Relaxed structures from a DFT study of gaseous MoHCl3; name: trichlorohydridomolybdenum

They can include metastable forms and fragments. An ion may have rearranged or come apart. Learned potentials proposed many of the starting structures.

The cation of MoHCl3 (3 Cl, 1 H and 1 Mo atoms, charge +1, doublet), relaxed in ωB97X-D3(BJ):
5
pbc="F F F"
Mo -0.029 -0.133 0.078
H -0.17 0.888 -1.202
Cl 1.307 1.05 1.289
Cl 0.948 -1.75 -0.926
Cl -2.056 -0.056 0.761

The anion of MoHCl3 (3 Cl, 1 H and 1 Mo atoms, charge -1, quartet), relaxed in ωB97X-D3(BJ):
5
pbc="F F F"
Mo -0.075 0.055 0.189
H -0.268 1.115 -1.102
Cl 1.857 1.039 1.168
Cl 0.877 -1.829 -0.779
Cl -2.39 -0.379 0.524
